Relaxed structures: amorphous SiO2/HfO2 with an oxide layer of 50% Ba and 50% Mo

Each slab has the added oxide between SiO2 below and HfO2 above. Learned potentials melted, quenched and relaxed it. DFT then relaxed only its middle, for up to 12 steps.

A slab (Ba4Hf24Mo4O112Si24), relaxed in r2SCAN:
168
Lattice="10.5 0 0 0 10.5 0 0 0 30" pbc="T T F"
O 6.88 1.986 5.132
O 9.453 3.037 5.122
O 0.9 5.006 5.226
O 8.8 5.603 5.346
O 7.811 8.13 5.367
O 8.746 0.333 5.505
O 3.539 5.602 5.523
O 6.226 5.941 5.625
Si 8.409 1.913 5.708
Si 9.922 4.499 5.742
O 1.839 7.519 5.736
O 4.389 0.881 5.785
O 4.967 3.49 5.831
Si 2.026 5.938 5.989
Si 7.684 6.596 5.968
O 2.057 10.131 6.037
Si 5.539 1.998 6.055
Si 4.941 5.082 6.142
O 10.185 8.838 6.054
Si 8.664 9.329 6.115
Si 1.22 8.806 6.479
Si 3.386 0.126 6.826
O 8.416 2.32 7.279
O 10.035 4.465 7.371
O 3.985 9.291 7.512
O 5.978 1.661 7.601
O 1.813 5.718 7.59
O 7.998 6.759 7.583
O 8.048 9.364 7.636
O 4.933 5.23 7.745
O 3.024 1.074 8.069
O 1.264 8.725 8.1
O 1.68 3.224 8.168
Si 0.859 4.606 8.285
O 5.887 7.891 8.294
Si 7.259 2.281 8.394
Si 7.469 8.053 8.435
Si 4.512 8.521 8.813
Si 2.798 2.381 8.953
O 6.758 3.712 8.97
Si 5.267 4.351 9.05
O 4.172 3.178 9.182
O 3.573 7.303 9.35
O 10.119 10.402 9.296
Si 0.728 9.231 9.52
O 7.856 1.406 9.595
O 0.5 4.904 9.832
O 7.774 8.186 10.017
O 4.824 9.457 10.106
Si 9.158 0.763 10.293
O 5.147 5.346 10.311
O 0.088 7.982 10.33
O 2.23 2.028 10.405
O 1.919 9.783 10.478
Si 3.935 6.368 10.641
O 10.09 1.896 10.964
O 2.671 5.515 11.125
Si 1.14 5.049 11.325
O 8.57 10.3 11.437
Si 1.091 2.112 11.534
Si 7.864 8.848 11.513
Si 4.836 8.944 11.655
O 4.437 7.376 11.793
Si 10.473 7.709 11.934
O 1.095 3.628 12.119
Si 2.052 9.899 12.111
O 0.341 6.156 12.19
O 6.38 9.048 12.171
O 8.922 7.953 12.376
O 3.653 9.755 12.438
O 1.474 0.881 12.552
O 1.04 8.726 12.671
O 2.611 2.582 14.776
O 7.748 2.639 14.791
O 7.808 10.215 14.769
O 2.448 10.117 14.902
O 2.328 6.409 15.004
O 7.556 6.403 15.032
Mo 1.911 1.166 15.512
Mo 7.173 1.16 15.509
O 5.394 1.127 15.686
O 0.136 1.236 15.693
O 5.065 6.428 16.199
O 10.334 6.41 16.179
Mo 1.555 6.412 16.511
Mo 6.782 6.417 16.537
Ba 4.404 3.546 16.615
Ba 9.62 3.602 16.597
Ba 4.398 9.243 16.615
Ba 9.658 9.271 16.59
O 2.578 1.198 17.181
O 7.865 1.161 17.173
O 1.965 4.749 17.204
O 7.188 4.744 17.216
O 1.962 8.072 17.211
O 7.208 8.088 17.207
O 0.782 2.896 19.006
O 6.03 2.888 19.005
O 3.317 2.983 19
O 8.563 2.985 18.995
O 0.778 6.415 19.041
O 3.279 6.418 19.027
O 6.027 6.421 19.045
O 8.526 6.414 19.018
O 8.568 9.85 18.993
O 0.781 9.94 18.999
O 3.314 9.856 18.993
O 6.032 9.942 19.005
Hf 2.128 1.171 19.304
Hf 7.383 1.167 19.3
Hf 2.104 4.672 19.389
Hf 7.35 4.671 19.393
Hf 2.104 8.161 19.388
Hf 7.353 8.164 19.389
Hf 4.71 2.916 20.56
Hf 9.959 2.917 20.553
Hf 4.672 6.419 20.562
Hf 9.922 6.415 20.555
Hf 4.71 9.921 20.557
Hf 9.96 9.917 20.553
O 3.569 1.168 20.741
O 8.821 1.166 20.734
O 3.574 4.67 20.83
O 8.824 4.67 20.829
O 3.575 8.169 20.828
O 8.825 8.164 20.826
O 0.858 1.164 20.982
O 6.111 1.167 20.986
O 0.841 4.649 21
O 6.09 4.648 21.005
O 0.842 8.186 21
O 6.093 8.188 21.005
O 4.952 2.917 22.691
O 10.201 2.912 22.682
O 4.952 6.417 22.69
O 10.2 6.415 22.683
O 4.953 9.919 22.69
O 10.202 9.917 22.687
O 2.232 2.918 22.878
O 7.481 2.919 22.884
O 2.231 6.416 22.882
O 7.481 6.42 22.89
O 2.232 9.916 22.881
O 7.482 9.921 22.885
Hf 1.117 1.166 23.163
Hf 6.366 1.17 23.174
Hf 1.119 4.665 23.165
Hf 6.369 4.669 23.175
Hf 1.119 8.166 23.166
Hf 6.37 8.171 23.173
Hf 3.703 2.917 24.273
Hf 8.957 2.917 24.271
Hf 3.705 6.416 24.274
Hf 8.959 6.417 24.274
Hf 3.705 9.916 24.273
Hf 8.956 9.919 24.273
O 10.254 1.167 24.643
O 5.003 4.668 24.649
O 10.255 4.665 24.639
O 5.003 8.166 24.646
O 10.255 8.162 24.642
O 2.56 1.169 24.689
O 5.002 1.167 24.65
O 7.811 1.17 24.698
O 2.56 4.666 24.695
O 7.813 4.668 24.7
O 2.56 8.167 24.696
O 7.813 8.173 24.7

A slab (Ba4Hf24Mo4O112Si24), relaxed in r2SCAN:
168
Lattice="10.5 0 0 0 10.5 0 0 0 31" pbc="T T F"
O 8.882 0.385 5.379
O 0.942 1.291 5.472
O 3.593 0.827 5.606
O 0.524 9.231 5.601
O 6.196 0.616 5.691
O 0.556 6.672 5.833
Si 10.387 0.167 5.959
O 2.601 3.229 6.114
Si 7.65 1.052 6.225
Si 2.325 1.642 6.215
O 7.774 2.646 6.172
O 9.667 4.363 6.33
O 2.803 8.039 6.338
O 5.389 7.23 6.521
Si 1.197 8.036 6.454
Si 4.857 0.524 6.59
O 7.023 5.058 6.595
O 4.294 5.002 6.926
Si 0.125 5.529 6.9
Si 8.195 3.984 6.951
Si 5.708 5.776 7.183
Si 4.173 8.086 7.198
Si 2.924 4.26 7.329
O 4.696 9.592 7.291
O 10.269 0.291 7.569
O 1.544 5.079 7.56
O 7.701 0.554 7.777
O 2.305 1.253 7.818
O 4.858 1.587 7.847
O 9.619 6.216 7.993
O 0.794 8.129 8.051
O 8.339 3.732 8.548
O 8.791 8.791 8.473
Si 8.999 10.402 8.479
Si 3.509 1.893 8.725
O 3.242 3.494 8.734
O 3.883 7.493 8.692
Si 9.894 7.629 8.73
O 5.988 5.991 8.77
Si 5.155 6.989 9.888
O 9.167 0.466 9.958
O 0.01 3.487 10.139
Si 8.84 3.664 10.066
O 5.436 8.683 10.132
O 3.472 1.23 10.176
O 10.194 7.292 10.288
Ba 2.619 9.236 10.374
O 8.587 5.152 10.691
O 3.759 6.524 10.758
O 6.308 0.809 10.873
O 8.071 2.527 10.885
Si 8.012 0.795 11.112
O 6.194 6.591 11.201
Si 6.101 9.675 11.238
O 2.526 4.196 11.336
Si 0.933 3.874 11.414
Si 9.592 6.211 11.36
O 7.682 9.569 11.505
Si 3.313 5.528 11.937
O 0.274 5.25 12.026
O 1.083 10.259 12.306
Ba 4.598 2.159 12.451
O 0.841 2.677 12.511
O 4.959 9.728 12.454
O 8.884 0.965 12.556
O 4.714 4.965 12.614
O 9.069 7.058 12.594
Si 5.851 6.187 12.72
Mo 0.127 1.018 13.008
O 2.433 6.285 12.999
O 7.111 5.61 13.546
O 5.247 7.414 13.576
Si 8.433 6.469 13.995
Si 4.882 8.951 13.959
Hf 0.993 5.916 14.363
O 3.345 9.029 14.461
O 9.496 5.409 14.585
O 0.211 0.989 14.683
O 8.208 7.729 14.92
O 7.561 1.388 14.985
O 4.851 1.617 15.026
O 5.87 9.672 14.953
O 1.28 7.613 15.291
O 1.602 4.53 15.412
Si 2.458 8.613 15.783
Mo 6.173 0.896 15.938
Ba 8.909 3.277 16.234
O 1.812 9.983 16.423
O 5.626 4.784 16.536
O 3.323 7.895 16.93
Hf 8.101 8.148 16.856
O 6.102 7.511 16.981
O 6.687 2.32 17.135
O 7.339 9.969 17.069
O 10.033 8.882 17.215
O 10.316 1.194 17.269
O 8.12 6.044 17.291
O 5.035 0.354 17.602
Ba 2.866 4.445 17.63
Mo 6.282 5.871 17.688
Mo 0.507 10.233 17.799
O 4.439 2.846 18.774
O 4.82 6.124 18.833
Hf 3.547 7.795 18.905
O 1.915 2.135 19.014
O 7.944 8.251 18.989
O 2.228 9.76 18.977
Hf 6.612 9.947 19.045
Hf 3.74 0.986 19.061
O 7.917 1.165 19.125
Hf 6.357 2.568 19.135
O 7.134 4.491 19.078
O 1.948 6.479 19.068
O 5.02 8.898 19.514
O 10.287 10.237 19.552
O 5.503 0.941 20.101
O 9.901 3.076 20.491
O 9.86 5.97 20.468
Hf 8.421 4.58 20.695
Hf 8.919 1.169 20.844
Hf 8.688 7.854 20.798
Hf 1.414 2.599 20.867
Hf 1.343 6.395 20.906
O 2.9 0.935 21.015
O 2.792 8.028 20.959
Hf 1.418 9.789 20.951
O 7.321 2.785 21.106
O 2.225 4.496 21.057
O 7.644 9.776 21.072
O 7.344 6.324 21.165
O 0.172 8.206 21.251
O 0.344 0.942 21.6
O 4.744 2.814 22.3
O 4.722 6.246 22.304
O 4.784 9.757 22.367
O 8.23 4.508 22.749
O 8.201 1.07 22.783
Hf 3.716 4.519 22.828
O 8.186 8.031 22.803
Hf 3.842 1.026 22.886
O 2.299 2.719 22.875
O 2.254 6.322 22.869
Hf 3.807 8.02 22.872
O 2.29 9.733 22.881
Hf 6.702 2.774 23.143
Hf 6.701 6.277 23.143
Hf 6.702 9.775 23.146
O 5.811 1.025 23.768
O 10.287 2.765 23.8
O 5.813 4.525 23.761
O 10.286 6.271 23.802
O 5.811 8.025 23.77
O 10.285 9.769 23.811
Hf 9.223 1.023 24.516
Hf 9.225 4.523 24.503
Hf 9.223 8.023 24.512
O 2.864 1.021 24.689
Hf 1.537 2.77 24.736
O 2.866 4.525 24.688
Hf 1.538 6.272 24.738
O 2.868 8.023 24.7
Hf 1.538 9.769 24.742
O 8.009 2.773 24.863
O 8.007 6.267 24.858
O 8.007 9.769 24.869
O 0.498 1.023 25.585
O 0.498 4.518 25.576
O 0.497 8.018 25.583

A slab (Ba4Hf24Mo4O112Si24), relaxed in r2SCAN:
168
Lattice="10.5 0 0 0 10.5 0 0 0 30" pbc="T T F"
O 8.595 2.858 5.067
O 0.786 3.398 5.243
O 10.207 0.818 5.331
O 5.875 2.416 5.388
O 2.65 5.409 5.405
O 3.262 2.797 5.542
O 3.583 8.041 5.615
O 1.741 9.798 5.607
Si 10.053 2.413 5.669
O 4.184 0.282 5.827
Si 2.167 3.931 5.946
Si 7.246 3.088 5.968
O 9.866 8.601 6.025
Si 4.482 1.883 6.072
Si 0.245 10.005 6.141
O 5.073 6.066 6.179
Si 3.532 6.531 6.219
O 7.477 7.368 6.217
Si 3.209 9.513 6.203
O 7.181 4.684 6.25
Si 6.567 6.095 6.754
Si 8.673 8.107 7.049
O 10.048 2.59 7.279
O 7.49 2.323 7.377
O 2.063 4.099 7.581
O 4.572 2.184 7.661
O 2.935 6.519 7.74
O 0.291 10.341 7.731
O 3.147 9.309 7.805
O 8.343 9.506 7.844
Si 8.811 2.454 8.299
O 8.938 7.068 8.318
O 6.499 6.269 8.375
Si 2.335 5.307 8.651
O 5.201 10.217 8.717
Si 9.527 10.202 8.741
Si 4.712 1.212 8.973
O 9.047 1.159 9.246
O 8.97 3.704 9.275
Si 3.66 9.517 9.344
Si 7.706 6.762 9.395
O 1.148 6.053 9.485
O 3.249 0.681 9.669
O 3.422 4.779 9.736
O 5.595 2.062 10.032
O 2.284 8.493 10.002
O 9.991 9.413 10.024
O 7.367 8.167 10.162
O 8.008 5.645 10.542
Si 1.585 7.19 10.605
O 4.553 8.855 10.582
Si 8.664 4.151 10.823
Ba 1.192 1.907 10.956
O 7.088 0.237 11.29
Si 6.525 1.782 11.331
Si 3.716 5.292 11.259
O 7.64 2.964 11.365
O 4.924 6.359 11.412
Si 7.334 9.127 11.491
O 0.38 7.632 11.637
Si 10.196 9.136 11.603
O 2.399 6.187 11.682
O 9.953 4.192 11.762
Si 4.847 7.943 11.837
O 3.833 3.939 12.098
O 8.742 8.968 12.278
O 0.552 10.278 12.275
O 6.244 8.449 12.476
O 2.948 1.494 12.712
O 5.597 1.981 12.656
Si 4.1 2.555 12.953
O 3.79 8.222 13.074
Ba 0.36 5.655 13.783
O 4.616 6.04 14.326
Ba 1.911 10.092 14.345
O 4.034 3.063 14.502
Si 3.958 7.509 14.535
O 1.268 2.278 14.942
O 6.443 4.247 15.125
O 2.475 7.405 15.221
O 9.479 7.593 15.385
O 9.295 4.078 15.453
O 7.962 10.004 15.564
O 4.638 8.47 15.675
O 2.717 4.653 15.777
Mo 4.529 4.749 15.821
O 3.388 1.027 16.036
Mo 2.611 2.592 15.951
Mo 7.79 4.157 16.282
Mo 8.819 8.796 16.467
Ba 5.74 0.088 16.9
O 4.709 3.358 16.909
O 4.89 6.071 16.957
O 7.69 5.669 17.161
Hf 3.281 7.737 17.22
O 10.195 9.689 17.213
O 7.459 2.851 17.522
O 2.39 9.437 17.532
O 1.9 2.824 17.607
O 7.506 8.203 17.601
O 1.943 6.484 17.879
Hf 6.529 6.559 18.741
O 4.733 7.802 18.855
Hf 1.024 9.82 18.935
O 5.347 1.481 19.144
O 10.378 1.142 19.158
O 5.268 4.792 19.217
O 10.234 8.112 19.243
Hf 6.488 3.16 19.395
O 0.278 4.571 19.399
Hf 1.236 2.651 19.501
O 7.732 4.945 19.591
Hf 1.071 6.562 19.601
O 2.353 0.788 19.733
O 2.138 8.447 20.037
O 7.387 7.413 20.226
O 2.866 3.124 20.531
O 7.982 10.065 20.463
O 8.033 2.679 20.58
Hf 4.081 1.258 20.65
O 2.659 6.117 20.727
Hf 3.961 8.049 20.744
Hf 9.194 1.017 20.808
Hf 9.26 4.5 20.754
Hf 4.076 4.736 20.838
Hf 8.97 8.354 20.802
O 10.115 6.376 21.237
O 4.73 9.887 21.179
O 0.014 2.83 21.269
O 5.312 2.979 21.254
O 5.143 6.45 21.33
O 10.472 9.916 21.28
O 3.967 1.151 22.919
O 9.217 1.157 22.913
O 3.963 4.655 22.917
O 9.212 4.657 22.914
O 9.215 8.148 22.916
O 3.966 8.155 22.92
O 1.242 1.15 23.115
O 6.494 1.151 23.106
O 1.24 4.651 23.119
O 6.49 4.651 23.107
O 1.242 8.145 23.118
O 6.492 8.152 23.108
Hf 0.128 2.9 23.401
Hf 5.376 2.9 23.398
Hf 0.126 6.398 23.407
Hf 5.376 6.401 23.396
Hf 0.13 9.898 23.4
Hf 5.376 9.902 23.401
Hf 2.713 1.149 24.504
Hf 7.964 1.151 24.496
Hf 2.715 4.649 24.505
Hf 7.96 4.65 24.498
Hf 2.714 8.147 24.507
Hf 7.961 8.15 24.499
O 1.565 2.899 24.931
O 4.007 2.9 24.87
O 6.813 2.901 24.924
O 9.255 2.903 24.869
O 1.567 6.398 24.937
O 4.01 6.401 24.873
O 6.814 6.401 24.922
O 9.255 6.4 24.878
O 1.565 9.897 24.929
O 4.007 9.903 24.876
O 6.815 9.901 24.924
O 9.255 9.904 24.867

A slab (Ba4Hf24Mo4O112Si24), relaxed in r2SCAN:
168
Lattice="10.5 0 0 0 10.5 0 0 0 30" pbc="T T F"
O 8.186 3.61 5.147
O 2.804 2.815 5.166
O 5.684 2.677 5.313
O 4.209 0.537 5.376
O 9.304 6.249 5.403
O 7.726 0.898 5.531
O 0.268 4.088 5.487
O 0.856 7.983 5.588
Si 4.201 2.12 5.739
Si 7.235 2.443 5.821
Si 9.264 4.665 5.82
O 8.827 8.846 5.83
O 6.186 9.282 5.809
O 3.549 8.567 5.896
Si 1.425 3.113 6.057
Si 9.853 7.605 6.139
Si 4.667 9.713 6.197
Si 7.643 9.903 6.222
O 0.707 1.694 6.451
Si 2.077 8.446 6.572
O 1.689 9.894 7.176
O 4.124 2.274 7.344
O 7.365 2.613 7.444
O 1.978 3.761 7.442
O 8.797 4.752 7.375
Si 0.971 0.713 7.734
O 2.145 7.383 7.804
O 10.065 7.369 7.766
O 4.688 10.034 7.786
O 7.71 10.076 7.833
Si 2.926 2.761 8.311
Si 7.881 3.848 8.361
O 10.11 0.345 8.497
O 1.993 1.491 8.741
Si 0.854 7.152 8.769
Si 8.694 10.329 9.112
O 9.046 3.342 9.334
O 6.703 4.58 9.272
Si 4.983 10.032 9.385
O 1.664 5.81 9.463
O 3.566 3.258 9.671
O 5.066 1.115 9.796
O 6.263 9.251 9.825
O 8.638 9.005 9.988
O 0.319 7.705 10.201
O 8.539 0.98 10.298
O 4.309 5.493 10.328
O 3.709 9.509 10.311
Si 5.931 5.453 10.471
O 6.402 6.964 10.528
Si 4.109 2.095 10.643
Si 9.046 2.488 10.665
Si 2.708 5.614 10.699
Si 7.348 8.337 10.846
O 2.866 1.304 11.328
O 10.448 2.681 11.433
O 10.206 5.307 11.415
Si 10.058 6.92 11.453
O 2.121 4.378 11.605
O 8.533 7.271 11.614
Si 3.172 10.253 11.645
O 7.863 2.917 11.668
O 2.757 6.94 11.684
O 5.013 2.688 11.804
O 6.252 4.831 12.017
Si 0.574 4.087 12.121
Si 6.437 3.222 12.347
O 6.942 9.04 12.269
O 1.948 9.424 12.252
O 0.385 7.416 12.821
Si 1.967 7.858 12.776
O 4.356 10.402 12.825
Ba 8.461 0.308 13.175
Ba 5.451 7.444 13.471
O 6.591 2.249 13.644
O 0.41 4.056 13.687
Mo 5.016 0.992 14.215
O 2.702 7.767 14.176
O 0.038 0.924 14.68
O 4.444 2.72 14.701
O 6.313 -0.001 14.767
Ba 10.483 5.886 15.311
O 7.851 6.517 15.379
O 3.849 0.485 15.509
O 1.789 2.302 16.134
Mo 0 1.812 16.166
O 8.612 2.029 16.208
O 5.333 7.098 16.232
Ba 2.347 9.007 16.417
Hf 3.713 2.44 16.542
O 6.504 4.405 16.71
Mo 6.765 6.22 16.716
O 2.16 6.346 16.812
O 10.39 3.662 17.029
O 5.597 1.608 17.173
O 3.699 4.338 17.153
O 0.137 8.003 17.185
O 0.216 0.588 17.455
Hf 7.296 2.751 17.572
Mo 2.904 5.599 18.171
O 7.527 6.739 18.229
O 3.419 2.069 18.639
O 3.788 9.626 18.621
O 8.136 4.218 18.832
O 4.529 6.128 18.809
O 8.925 2.049 18.917
Hf 4.986 0.713 19.006
Hf 10.282 3.852 18.971
Hf 0.089 7.818 19.046
O 9.041 9.354 19.113
O 1.891 4.452 19.177
O 10.056 5.861 19.16
O 2.124 7.361 19.255
O 6.319 2.254 19.439
Hf 10.172 0.509 19.493
O 0.843 2.219 19.987
O 1.053 9.602 19.965
O 6.249 10.072 19.977
Hf 8.24 5.834 20.287
Hf 2.954 9.01 20.283
Hf 2.771 2.576 20.46
Hf 7.8 2.704 20.622
O 6.724 7.231 20.62
Hf 7.733 9.066 20.627
Hf 5.159 5.874 20.695
O 6.683 4.542 20.833
O 3.75 0.733 20.857
O 3.964 4.14 21.02
O 9.319 4.076 21.033
O 9.271 7.562 20.988
O 8.877 0.661 21.07
O 4.104 7.596 21.115
O 2.679 2.369 22.692
O 7.93 2.377 22.695
O 2.685 5.875 22.691
O 7.933 5.874 22.696
O 2.683 9.38 22.695
O 7.934 9.374 22.696
O 5.208 2.372 22.889
O 10.458 2.375 22.891
O 5.21 5.875 22.892
O 10.46 5.873 22.885
O 5.212 9.375 22.886
O 10.46 9.374 22.893
Hf 4.093 0.623 23.179
Hf 9.346 0.624 23.179
Hf 4.097 4.123 23.175
Hf 9.344 4.124 23.179
Hf 4.098 7.625 23.177
Hf 9.346 7.623 23.18
Hf 1.431 2.372 24.278
Hf 6.679 2.373 24.279
Hf 1.432 5.872 24.274
Hf 6.683 5.873 24.282
Hf 1.432 9.373 24.28
Hf 6.681 9.374 24.279
O 7.973 0.626 24.65
O 2.726 4.123 24.645
O 2.726 7.625 24.646
O 0.283 0.624 24.706
O 2.725 0.625 24.655
O 5.532 0.623 24.705
O 0.285 4.126 24.704
O 5.534 4.123 24.704
O 7.976 4.125 24.654
O 0.285 7.621 24.705
O 5.535 7.627 24.707
O 7.976 7.623 24.652

A slab (Ba4Hf24Mo4O112Si24), relaxed in r2SCAN:
168
Lattice="10.5 0 0 0 10.5 0 0 0 30" pbc="T T F"
O 7.322 1.73 5.234
O 6.641 9.567 5.314
O 9.236 10.458 5.343
O 7.495 7.1 5.5
O 0.609 8.67 5.459
O 7.77 4.581 5.552
O 1.306 0.767 5.703
Si 7.697 0.242 5.786
O 10.034 6.24 5.765
O 4.83 7.526 5.902
O 2.22 6.694 5.959
Si 6.352 8.117 6.046
Si 0.179 10.134 5.997
Si 7.357 3.101 6.141
Si 8.454 5.959 6.142
O 3.028 2.708 6.173
O 4.219 4.967 6.262
Si 0.727 7.261 6.26
Si 3.73 6.478 6.526
O 5.844 3.1 6.758
Si 1.938 1.7 6.875
Si 4.263 3.494 6.929
O 8.655 2.882 7.069
O 7.672 0.173 7.42
O 6.643 8.289 7.629
O 0.143 10.117 7.628
O 0.671 2.4 7.676
O 8.443 6.073 7.775
O 0.541 7.594 7.86
O 2.887 0.908 7.961
O 3.634 6.554 8.124
Si 9.725 2.888 8.257
Si 7.491 9.409 8.429
O 3.903 3.24 8.521
Si 0.024 8.908 8.708
O 10.012 4.357 8.891
O 8.903 8.807 8.99
Si 8.623 5.214 9.117
Si 3.487 1.815 9.194
O 7.476 4.021 9.337
O 9.138 2.01 9.517
O 4.786 1.018 9.717
Si 3.914 6.818 9.699
O 6.766 9.875 9.808
O 3.335 8.362 9.926
O 0.796 9.154 10.073
Si 8.021 2.868 10.347
O 5.361 6.683 10.292
O 2.518 2.04 10.459
O 2.853 5.814 10.478
O 8.638 5.97 10.522
Si 5.993 0.547 10.624
O 6.947 1.827 10.929
Si 2.176 8.877 10.917
O 0.338 5.639 11.422
O 8.646 3.625 11.653
Si 1.852 6.102 11.685
Ba 7.047 7.812 11.673
O 2.635 10.208 11.656
Si 2.499 1.321 11.947
Si 9.352 5.163 11.958
O 1.863 7.704 12
O 5.656 10.378 12.068
O 3.929 1.709 12.692
O 1.234 1.656 12.807
O 8.476 6.017 13.018
O 2.248 5.294 13.062
Si 5.062 0.758 13.382
O 10.176 4.195 13.399
O 9.024 8.825 13.376
Ba 9.528 1.624 13.644
Ba 6.273 4.352 13.932
O 6.248 1.587 14.045
Si 0.918 5.024 13.983
O 0.37 6.499 14.418
O 5.948 7.896 14.373
O 4.343 10.22 14.431
Mo 9.438 7.668 14.611
O 1.479 4.276 15.336
O 4.292 3.251 15.416
O 7.997 3.337 15.49
O 8.054 7.02 15.483
O 10.146 8.714 15.848
O 2.186 9.233 15.923
Si 3.656 9.853 15.864
Mo 6.176 7.594 16.062
O 10.2 2.172 16.311
Mo 2.884 3.688 16.325
O 5.861 5.91 16.281
O 4.621 8.677 16.611
O 3.74 0.637 16.823
Ba 6.383 1.026 16.837
Mo 9.105 3.379 16.862
O 9.635 5.107 17.025
O 7.235 8.573 17.239
O 3.336 5.077 17.322
O 2.183 2.515 17.409
Hf 1.016 8.822 17.522
O 7.895 2.797 18.112
O 10.177 7.528 18.256
O 4.929 2.619 18.444
O 2.393 7.441 18.358
O 10.17 10.073 18.453
Hf 3.332 1.379 18.817
O 10.154 3.508 18.868
O 4.946 6.839 18.918
Hf 3.945 8.65 18.934
O 4.923 10.409 18.874
Hf 9.832 5.748 18.997
O 2.202 9.914 18.968
O 7.64 0.049 19.102
Hf 8.479 8.735 19.05
Hf 3.123 5.675 19.248
O 8.066 6.634 19.373
O 2.95 3.643 19.709
O 1.219 5.489 19.829
O 1.646 1.591 20.103
Hf 8.325 3.094 20.108
O 6.829 4.531 20.17
Hf 0.362 0.014 20.275
Hf 5.162 3.303 20.3
Hf 6.154 0.01 20.436
Hf 0.968 3.453 20.419
Hf 6.263 6.58 20.409
O 6.851 8.546 20.434
O 6.798 1.951 20.645
O 4.303 1.482 20.808
O 9.679 1.66 20.825
O 9.482 4.713 20.84
O 4.458 5.261 20.825
O 4.199 8.619 20.835
O 9.659 8.903 20.761
O 0.371 3.344 22.477
O 5.62 3.349 22.47
O 0.373 6.849 22.476
O 5.621 6.845 22.468
O 0.373 10.346 22.48
O 5.622 10.346 22.47
O 3.091 3.346 22.662
O 8.345 3.348 22.67
O 3.095 6.847 22.67
O 8.344 6.85 22.664
O 3.094 10.349 22.663
O 8.347 10.346 22.67
Hf 4.21 1.598 22.949
Hf 4.211 8.598 22.95
Hf 9.462 1.597 22.962
Hf 4.208 5.096 22.951
Hf 9.458 5.1 22.955
Hf 9.463 8.597 22.961
Hf 1.624 3.345 24.06
Hf 6.871 3.346 24.056
Hf 1.624 6.846 24.06
Hf 6.871 6.846 24.055
Hf 1.629 10.346 24.061
Hf 6.874 10.345 24.056
O 0.33 1.598 24.438
O 5.578 1.599 24.423
O 0.327 5.101 24.428
O 5.574 5.097 24.427
O 0.332 8.596 24.435
O 5.579 8.598 24.424
O 2.774 1.597 24.479
O 8.019 1.597 24.483
O 2.769 5.093 24.48
O 8.017 5.099 24.479
O 2.775 8.6 24.479
O 8.02 8.594 24.483
